Relaxed crystal structures

NbVSe8 (P422), relaxed in r2SCAN:
{"group": "P422", "cell": {"a": 5.886, "c": 6.443}, "sites": [["Nb", "1a", 0, 0, 0], ["V", "1b", 0, 0, 0.5], ["Se", "8p", 0.1332, 0.3321, 0.2558]]}

Hf3Nb2Fe5Sb5 (Imm2), relaxed in r2SCAN:
{"group": "Imm2", "cell": {"a": 4.283, "b": 21.388, "c": 6.028}, "sites": [["Hf", "2a", 0, 0, 0], ["Hf", "4d", 0, 0.1992, 0.0044], ["Nb", "4d", 0, 0.3999, 0.0018], ["Sb", "2a", 0, 0, 0.4997], ["Sb", "4d", 0, 0.2011, 0.5053], ["Sb", "4d", 0, 0.4007, 0.4999], ["Fe", "2b", 0, 0.5, 0.7618], ["Fe", "4d", 0, 0.3033, 0.761], ["Fe", "4d", 0, 0.0998, 0.7397]]}

MgNb4Fe5Sb5 (I-4), relaxed in r2SCAN:
{"group": "I-4", "cell": {"a": 9.473, "c": 5.988}, "sites": [["Mg", "2a", 0, 0, 0], ["Nb", "8g", 0.1984, 0.403, -0.0015], ["Sb", "2b", 0, 0, 0.5], ["Sb", "8g", 0.205, 0.4048, 0.4956], ["Fe", "2c", 0, 0.5, 0.25], ["Fe", "8g", 0.2086, 0.8939, 0.2636]]}

Nb3Fe10Ga7 (Immm), relaxed in r2SCAN:
{"group": "Immm", "cell": {"a": 4.284, "b": 21.446, "c": 5.8}, "sites": [["Nb", "2a", 0, 0, 0], ["Nb", "4g", 0, 0.1986, 0], ["Ga", "4g", 0, 0.4016, 0], ["Ga", "2c", 0.5, 0.5, 0], ["Ga", "4h", 0, 0.2059, 0.5], ["Ga", "4h", 0, 0.4007, 0.5], ["Fe", "4j", 0.5, 0, 0.2626], ["Fe", "8l", 0, 0.303, 0.2374], ["Fe", "8l", 0, 0.1006, 0.2692]]}

NbMn4P5 (P-6m2), relaxed in r2SCAN:
{"group": "P-6m2", "cell": {"a": 3.444, "c": 14.207}, "sites": [["Nb", "1a", 0, 0, 0], ["Mn", "2g", 0, 0, 0.2104], ["Mn", "2g", 0, 0, 0.4041], ["P", "1d", "1/3", "2/3", 0.5], ["P", "2h", "1/3", "2/3", 0.1107], ["P", "2i", "2/3", "1/3", 0.3073]]}

NbMn4P5 (Pmn21), no spin, relaxed in r2SCAN:
{"group": "Pmn2_1", "cell": {"a": 3.008, "b": 13.985, "c": 5.835}, "sites": [["Nb", "2a", 0, 0.5025, 0.245], ["Mn", "2a", 0, 0.9083, 0.1986], ["Mn", "2a", 0, 0.0948, 0.3026], ["Mn", "2a", 0, 0.7198, 0.2929], ["Mn", "2a", 0, 0.2818, 0.2026], ["P", "2a", 0, 0.9767, 0.5643], ["P", "2a", 0, 0.1628, 0.9355], ["P", "2a", 0, 0.7914, 0.9389], ["P", "2a", 0, 0.3589, 0.5639], ["P", "2a", 0, 0.6155, 0.5687]]}

Sc2Nb3Mn9Al (C2), relaxed in r2SCAN:
{"group": "C2", "cell": {"a": 26.516, "b": 5.055, "c": 7.214, "beta": 105.53}, "sites": [["Sc", "4c", 0.1494, 0, 0.033], ["Sc", "4c", 0.1496, 0.487, 0.7709], ["Nb", "4c", 0.0491, 0.4679, 0.4241], ["Nb", "4c", 0.0497, 0.9843, 0.1771], ["Nb", "4c", 0.2498, 0.5151, 0.6172], ["Mn", "4c", 0.0483, 0.2239, 0.8052], ["Mn", "4c", 0.051, 0.7272, 0.7991], ["Mn", "4c", 0.1004, 0.4898, 0.103], ["Mn", "4c", 0.0998, 0.9739, 0.5982], ["Mn", "4c", 0.1494, 0.7447, 0.4014], ["Mn", "4c", 0.1501, 0.2456, 0.4034], ["Mn", "4c", 0.1996, 0.5068, 0.2022], ["Mn", "4c", 0.2, 0.9993, 0.6997], ["Mn", "4c", 0.2497, 0.7516, 0.0037], ["Al", "2a", 0, 0.4898, 0], ["Al", "2b", 0, 0.9775, 0.5]]}

Sc2Nb3Mn9Al (Imma), relaxed in PBEsol:
{"group": "Imma", "cell": {"a": 4.766, "b": 24.342, "c": 6.819}, "sites": [["Al", "4a", 0, 0, 0], ["Mn", "8h", 0, 0.1011, -0.0002], ["Mn", "8h", 0, 0.2002, -0.0063], ["Mn", "4c", 0.25, 0.25, 0.25], ["Mn", "8g", 0.25, 0.0529, 0.25], ["Mn", "8g", 0.25, 0.6506, 0.25], ["Nb", "4e", 0, 0.25, 0.6251], ["Nb", "8h", 0, 0.0514, 0.6226], ["Sc", "8h", 0, 0.6519, 0.6249]]}

Sc3Nb2Fe8Zn2 (I-4), relaxed in r2SCAN:
{"group": "I-4", "cell": {"a": 11.106, "c": 7.059}, "sites": [["Sc", "2a", 0, 0, 0], ["Nb", "8g", 0.4054, 0.2008, 0.0068], ["Sc", "2c", 0, 0.5, 0.25], ["Sc", "8g", 0.2007, 0.104, 0.2477], ["Fe", "8g", 0.0978, 0.054, 0.6191], ["Zn", "8g", 0.5016, 0.2479, 0.625], ["Fe", "8g", 0.9024, 0.4497, 0.6281], ["Fe", "8g", 0.2942, 0.6506, 0.6432], ["Fe", "8g", 0.7019, 0.8513, 0.6105]]}

ScZr2Nb2Mn4Fe4Al2 (I-4), relaxed in r2SCAN:
{"group": "I-4", "cell": {"a": 11.349, "c": 7.142}, "sites": [["Sc", "2a", 0, 0, 0], ["Nb", "8g", 0.4075, 0.1927, 0.0059], ["Sc", "2c", 0, 0.5, 0.25], ["Zr", "8g", 0.1964, 0.0971, 0.2555], ["Fe", "8g", 0.0964, 0.0506, 0.6188], ["Al", "8g", 0.5017, 0.2469, 0.627], ["Fe", "8g", 0.9033, 0.452, 0.632], ["Mn", "8g", 0.2946, 0.6531, 0.6327], ["Mn", "8g", 0.7028, 0.8479, 0.6184]]}

Sc2Nb3V2Mn8 (I-4), relaxed in r2SCAN:
{"group": "I-4", "cell": {"a": 11.309, "c": 7.147}, "sites": [["Nb", "2a", 0, 0, 0], ["Nb", "8g", 0.4005, 0.205, 0.0019], ["Nb", "2c", 0, 0.5, 0.25], ["Sc", "8g", 0.2031, 0.0988, 0.2553], ["Mn", "8g", 0.0992, 0.048, 0.6283], ["V", "8g", 0.5074, 0.2498, 0.6317], ["Mn", "8g", 0.9016, 0.4541, 0.6179], ["Mn", "8g", 0.299, 0.6506, 0.6176], ["Mn", "8g", 0.6969, 0.8493, 0.6281]]}

Ti3Nb2Fe3Ru2Sb5 (Imm2), relaxed in PBEsol:
{"group": "Imm2", "cell": {"a": 4.239, "b": 21.013, "c": 5.981}, "sites": [["Ti", "2a", 0, 0, 0], ["Nb", "4d", 0, 0.197, -0.0135], ["Ti", "4d", 0, 0.4052, -0.0033], ["Sb", "2a", 0, 0, 0.4955], ["Sb", "4d", 0, 0.1941, 0.4958], ["Sb", "4d", 0, 0.4061, 0.4871], ["Fe", "2b", 0, 0.5, 0.7537], ["Ru", "4d", 0, 0.3004, 0.7349], ["Fe", "4d", 0, 0.099, 0.7493]]}

Zr2TaNb2Mn6Fe2Al2 (I-4), relaxed in r2SCAN:
{"group": "I-4", "cell": {"a": 11.317, "c": 7.136}, "sites": [["Ta", "2a", 0, 0, 0], ["Nb", "8g", 0.3973, 0.1921, -0.0075], ["Ta", "2c", 0, 0.5, 0.25], ["Zr", "8g", 0.1983, 0.1063, 0.2418], ["Mn", "8g", 0.1019, 0.0529, 0.6199], ["Al", "8g", 0.5014, 0.249, 0.6258], ["Mn", "8g", 0.8983, 0.4505, 0.6292], ["Fe", "8g", 0.2985, 0.6459, 0.6312], ["Mn", "8g", 0.7014, 0.8524, 0.6179]]}
